Relaxed surfaces of Sc2NiP (Amm2)

Miller indices refer to the conventional cell with roughly a = 3.8 Å, b = 3.6 Å, c = 9.8 Å. A slab's termination, or an adsorbate's site, needn't be the most stable one. Unless it was free, the lattice is the bulk crystal's, which may come from another functional.

A (001) slab (2 Ni, 2 P and 4 Sc atoms), relaxed in RPBE with the first 4 atoms held:
8
Lattice="3.686 0 0 0 3.8093 0 0 0 22.6248" pbc="T T F"
Sc 0 1.905 6.227
Ni 1.843 0 6.94
P 1.843 1.905 8.316
Sc 0 0 8.995
Sc 1.843 1.905 11.102
Ni 0 0 11.84
P 0 1.905 13.314
Sc 1.843 0 13.752

A (001) slab (2 Ni, 2 P and 4 Sc atoms), relaxed in RPBE with the first 4 atoms held:
8
Lattice="3.686 0 0 0 3.8093 0 0 0 22.6248" pbc="T T F"
Sc 1.843 0 6.384
P 0 1.905 6.82
Ni 0 0 8.338
Sc 1.843 1.905 8.995
Sc 0 0 11.133
P 1.843 1.905 11.792
Ni 1.843 0 13.177
Sc 0 1.905 13.889

A (001) slab with H added as an adsorbate (1 H, 4 Ni, 4 P and 8 Sc atoms), relaxed in RPBE with the first 8 atoms held:
17
Lattice="3.686 3.8093 0 -3.686 3.8093 0 0 0 22.6248" pbc="T T F"
Sc -1.843 3.809 6.384
Sc 1.843 3.809 6.384
P 0 1.905 6.82
P 0 5.714 6.82
Ni 0 0 8.338
Ni 0 3.809 8.338
Sc -1.843 1.905 8.995
Sc 1.843 1.905 8.995
Sc 0.009 3.809 11.101
Sc 3.665 3.809 11.123
P -1.841 1.933 11.825
P -1.841 5.686 11.825
Ni -1.707 3.809 13.23
Ni 1.725 3.809 13.19
Sc 0.02 1.797 13.867
Sc 0.02 5.822 13.867
H -2.362 3.809 14.675

A (001) slab with H added as an adsorbate (1 H, 4 Ni, 4 P and 8 Sc atoms), relaxed in RPBE with the first 8 atoms held:
17
Lattice="3.686 3.8093 0 -3.686 3.8093 0 0 0 22.6248" pbc="T T F"
Sc -1.843 3.809 6.384
Sc 1.843 3.809 6.384
P 0 1.905 6.82
P 0 5.714 6.82
Ni 0 0 8.338
Ni 0 3.809 8.338
Sc -1.843 1.905 8.995
Sc 1.843 1.905 8.995
Sc 0 0 11.089
Sc 0 3.809 11.147
P -1.843 1.905 11.802
P 1.843 1.905 11.802
Ni -1.945 3.809 13.205
Ni 1.945 3.809 13.205
H 0 0 13.473
Sc 0 2.057 13.896
Sc 0 5.562 13.896
